Relaxed structures from a DFT study of interstitial O in amorphous In-Ga-Zn oxide (In:Ga:Zn = 1:2:1)

They can include metastable forms and reference structures, such as a clean host or a free molecule. Learned potentials proposed many of the starting structures, and made any amorphous part.

A periodic cell (Ga36In18O100Zn18, charge -2), relaxed in r2SCAN:
172
Lattice="12.9681 0 0 0 12.9681 0 0 0 12.9681" pbc="T T T"
O 0.109 1.536 0.067
Ga 11.411 8.471 0.141
Ga 5.812 10.709 0.078
Ga 1.171 6.242 0.21
Zn 2.67 3.531 0.279
O 2.639 7.515 0.272
O 2.25 12.621 0.33
O 12.707 4.934 0.436
O 11.665 10.316 0.399
O 5.249 5.213 0.524
O 6.86 9.263 0.69
O 12.947 7.666 0.812
O 9.676 8.331 0.79
Ga 8.625 9.909 0.769
In 11.137 1.487 0.911
O 7.682 3.639 1.147
O 7.246 11.763 1.082
O 4.729 11.855 1.097
O 3.235 1.912 1.157
O 2.301 5.119 1.205
Ga 9.198 6.575 1.204
Ga 1.451 1.076 1.354
Zn 3.796 6.37 1.372
O 1.789 10.115 1.355
O 9.112 1.154 1.496
Ga 6.565 5.002 1.784
O 7.504 6.56 1.878
Ga 0.805 8.787 2.049
O 11.804 12.765 2
Ga 12.799 4.123 2.075
O 11.171 3.183 2.168
Zn 6.366 8.148 2.23
O 6.281 1.447 2.314
O 10.477 5.986 2.334
O 9.468 10.682 2.296
Ga 11.316 11.024 2.261
Ga 6.045 12.558 2.312
Ga 7.922 2.221 2.353
O 0.855 2.582 2.356
In 2.938 11.577 2.368
Zn 4.393 1.902 2.718
O 4.606 7.488 2.728
O 1.342 12.859 2.821
O 12.226 9.467 2.883
O 1.745 7.808 3.287
O 4.331 0.025 3.372
O 6.171 4.628 3.532
Ga 12.672 0.147 3.744
O 0.414 4.8 3.727
O 8.703 2.964 3.849
O 3.604 3.241 3.831
Ga 3.449 8.404 3.828
O 7.25 8.785 3.849
Ga 10.575 2.838 3.886
O 3.59 10.25 3.864
O 6.767 11.832 3.857
Ga 10.618 6.123 4.101
In 8.389 10.599 4.129
In 1.611 3.004 4.234
Zn 0.674 6.635 4.33
O 11.221 1.222 4.373
O 11.673 11.515 4.352
Ga 11.654 9.459 4.657
Ga 4.777 4.239 4.75
O 11.811 7.359 4.787
O 10.947 4.389 4.885
O 0.872 1.176 5.024
In 7.677 4.259 5.143
O 9.057 6.403 5.081
O 9.856 9.351 5.085
In 5.233 12.395 5.143
Ga 7.59 7.618 5.172
O 5.948 3.178 5.716
O 3.352 8.303 5.699
Zn 10.543 12.761 5.677
Zn 3.18 10.25 5.874
O 6.825 6.106 5.986
O 1.67 11.458 6.04
O 4.065 5.349 6.053
O 8.811 11.495 6.125
Ga 1.981 0.332 6.164
O 1.508 3.675 6.212
O 12.663 9.439 6.227
In 12.564 4.481 6.262
O 0.85 6.372 6.296
O 3.759 0.329 6.429
O 9.39 1.202 6.541
O 4.978 10.8 6.636
O 6.226 0.395 6.708
Zn 2.756 6.799 6.688
O 7.609 8.711 6.692
O 8.812 4.11 6.939
Ga 9.188 9.725 6.856
Ga 0.141 11.059 6.958
In 12.296 7.582 7.103
O 11.823 2.694 7.219
Ga 5.47 5.795 7.215
In 9.294 6.226 7.221
O 11.649 12.092 7.211
Ga 9.981 2.673 7.346
Zn 5.843 9.229 7.417
In 8.088 0.045 7.646
In 5.462 2.337 7.562
O 11.368 5.646 7.583
O 10.226 8.119 7.611
Ga 2.305 4.117 7.803
O 1.26 0.637 7.888
Ga 4.97 12.344 7.916
O 5.192 7.404 8.029
O 3.59 2.99 8.313
O 5.982 4.458 8.31
Ga 0.07 1.977 8.434
O 2.611 5.835 8.441
O 9.26 10.336 8.634
O 0.873 10.93 8.709
O 7.243 1.961 8.789
Zn 10.715 11.733 8.814
O 0.886 3.572 8.898
O 6.737 11.988 8.928
O 3.635 11.428 8.96
O 4.759 0.884 9.056
O 12.708 8.205 9.125
Ga 2.049 12.344 9.085
O 9.828 3.096 9.194
In 7.779 3.961 9.155
Zn 10.764 4.819 9.293
O 8.952 5.795 9.289
O 9.433 0.025 9.41
O 5.915 9.463 9.478
In 10.325 8.674 9.706
Ga 5.417 7.739 9.845
Ga 0.249 9.814 10.014
O 12.309 1.496 10.086
Ga 2.963 5.962 10.245
In 7.726 10.454 10.172
In 3.471 2.251 10.281
O 11.427 10.452 10.252
In 6.405 0.721 10.399
Zn 4.691 10.77 10.386
O 2.126 0.501 10.504
Zn 12.723 6.815 10.529
O 3.665 7.656 10.495
In 10.194 1.542 10.586
O 8.495 8.53 10.606
O 11.923 5.006 10.72
Zn 0.605 4.017 10.818
O 4.049 4.622 10.893
O 6.336 6.639 10.96
Zn 8.329 6.676 11.087
O 7.156 4.06 11.232
O 1.377 6 11.243
Ga 0.536 0.802 11.41
O 11.345 7.844 11.404
O 1.442 9.565 11.363
O 6.341 11.592 11.441
O 1.935 2.922 11.578
O 0.003 11.986 11.554
O 8.001 1.448 11.656
O 4.903 1.519 11.67
Ga 5.638 5.074 11.666
Ga 2.984 8.694 11.932
Ga 11.197 11.403 11.915
O 4.332 9.919 12.079
O 10.547 0.167 12.218
O 9.149 10.876 12.164
O 10.14 2.983 12.252
Ga 8.29 3.222 12.419
Zn 10.998 4.8 12.461
O 9.249 5.699 12.535
Zn 1.201 11.065 12.752
Zn 3.945 0.453 12.878
In 8.522 12.831 12.906

A periodic cell (Ga36In18O100Zn18, charge -2), relaxed in HSE06:
172
Lattice="12.9681 0 0 0 12.9681 0 0 0 12.9681" pbc="T T T"
O 0.11 1.53 0.065
Ga 11.41 8.48 0.143
Ga 5.818 10.711 0.075
Ga 1.173 6.249 0.207
O 2.639 7.52 0.249
Zn 2.688 3.53 0.285
O 2.256 12.625 0.326
O 12.705 4.947 0.444
O 11.654 10.321 0.415
O 5.261 5.225 0.517
O 6.867 9.284 0.716
O 12.947 7.677 0.81
O 9.683 8.34 0.804
Ga 8.633 9.916 0.782
In 11.14 1.481 0.91
O 7.665 3.622 1.137
O 4.733 11.845 1.104
O 7.242 11.787 1.072
O 3.25 1.909 1.164
O 2.306 5.129 1.188
Ga 9.194 6.588 1.214
Ga 1.46 1.075 1.349
Zn 3.799 6.384 1.352
O 1.78 10.122 1.365
O 9.111 1.175 1.476
Ga 6.566 4.994 1.781
O 7.497 6.552 1.874
O 11.784 12.773 2.011
Ga 12.822 4.115 2.066
Ga 0.793 8.797 2.053
O 11.197 3.168 2.167
Zn 6.368 8.145 2.246
O 0.886 2.587 2.348
O 9.459 10.686 2.317
Ga 11.306 11.031 2.277
Ga 6.049 12.549 2.319
O 6.293 1.434 2.356
Ga 7.924 2.223 2.359
O 10.441 5.985 2.364
In 2.934 11.574 2.368
Zn 4.392 1.886 2.738
O 4.595 7.498 2.723
O 1.333 12.85 2.803
O 12.22 9.477 2.893
O 1.729 7.809 3.282
O 4.337 0.004 3.379
O 6.169 4.59 3.52
Ga 12.674 0.152 3.74
O 0.432 4.793 3.712
O 8.715 2.979 3.845
Ga 3.43 8.399 3.821
Ga 10.589 2.849 3.883
O 3.602 3.221 3.857
O 7.273 8.771 3.86
O 3.562 10.241 3.854
O 6.76 11.807 3.86
Ga 10.615 6.127 4.121
In 8.383 10.586 4.141
In 1.61 3.015 4.237
Zn 0.661 6.626 4.326
O 11.677 11.524 4.349
O 11.239 1.239 4.383
Ga 4.781 4.232 4.75
Ga 11.653 9.457 4.663
O 11.807 7.365 4.79
O 10.977 4.394 4.885
O 0.904 1.175 5.002
O 9.076 6.414 5.131
O 9.861 9.366 5.101
In 5.246 12.397 5.145
In 7.668 4.24 5.151
Ga 7.6 7.608 5.185
O 5.945 3.177 5.727
O 3.334 8.295 5.688
Zn 10.549 12.769 5.681
O 6.791 6.092 5.917
Zn 3.176 10.245 5.859
O 4.064 5.339 6.049
O 1.661 11.452 6.051
O 8.794 11.489 6.128
Ga 1.979 0.32 6.16
O 1.495 3.683 6.218
O 12.654 9.438 6.233
In 12.562 4.48 6.285
O 0.832 6.374 6.298
O 3.755 0.302 6.423
O 9.382 1.198 6.549
O 4.973 10.804 6.628
O 6.22 0.401 6.707
Zn 2.747 6.784 6.678
O 7.609 8.706 6.694
O 8.826 4.112 6.925
Ga 9.182 9.723 6.86
Ga 0.136 11.054 6.964
In 12.301 7.589 7.112
O 11.814 2.703 7.241
Ga 5.479 5.792 7.189
In 9.336 6.212 7.238
O 11.645 12.081 7.211
Ga 9.971 2.667 7.352
Zn 5.839 9.229 7.405
In 8.076 0.042 7.637
In 5.471 2.349 7.575
O 11.386 5.648 7.602
O 10.232 8.116 7.633
Ga 2.305 4.104 7.811
O 1.254 0.635 7.879
Ga 4.948 12.356 7.9
O 5.206 7.393 8.014
O 3.602 2.997 8.328
O 6.01 4.465 8.283
Ga 0.066 1.968 8.439
O 2.602 5.823 8.441
O 9.255 10.338 8.634
O 0.865 10.935 8.714
O 7.232 1.971 8.796
Zn 10.706 11.741 8.815
O 0.893 3.551 8.905
O 6.734 11.994 8.925
O 4.761 0.889 9.041
O 3.631 11.446 8.964
O 12.717 8.211 9.123
Ga 2.04 12.344 9.079
O 9.812 3.09 9.194
In 7.775 3.963 9.166
Zn 10.761 4.8 9.306
O 8.951 5.782 9.281
O 9.431 0.046 9.39
O 5.915 9.452 9.463
In 10.329 8.696 9.71
Ga 5.417 7.729 9.826
Ga 0.244 9.816 10.017
O 12.295 1.48 10.083
In 7.71 10.444 10.15
Ga 2.965 5.966 10.24
In 3.461 2.231 10.278
O 11.425 10.463 10.253
In 6.399 0.711 10.383
Zn 4.699 10.761 10.374
O 2.095 0.51 10.488
Zn 12.717 6.82 10.53
O 3.669 7.66 10.479
In 10.188 1.539 10.582
O 8.506 8.55 10.603
O 11.926 5.009 10.723
Zn 0.622 4.029 10.817
O 4.067 4.649 10.883
O 6.344 6.646 10.946
Zn 8.334 6.691 11.084
O 7.163 4.066 11.236
O 1.378 6.008 11.238
O 1.455 9.576 11.349
Ga 0.513 0.784 11.41
O 11.358 7.883 11.396
O 6.355 11.569 11.43
O 4.894 1.489 11.642
O 1.962 2.941 11.575
O 12.96 11.977 11.569
O 7.98 1.425 11.655
Ga 5.647 5.089 11.663
Ga 2.991 8.696 11.915
Ga 11.188 11.401 11.93
O 4.338 9.918 12.072
O 10.545 0.175 12.213
O 10.115 2.981 12.234
O 9.164 10.888 12.191
Ga 8.267 3.185 12.415
Zn 10.991 4.793 12.462
O 9.269 5.74 12.541
Zn 1.217 11.065 12.75
Zn 3.959 0.453 12.898
In 8.528 12.834 12.909
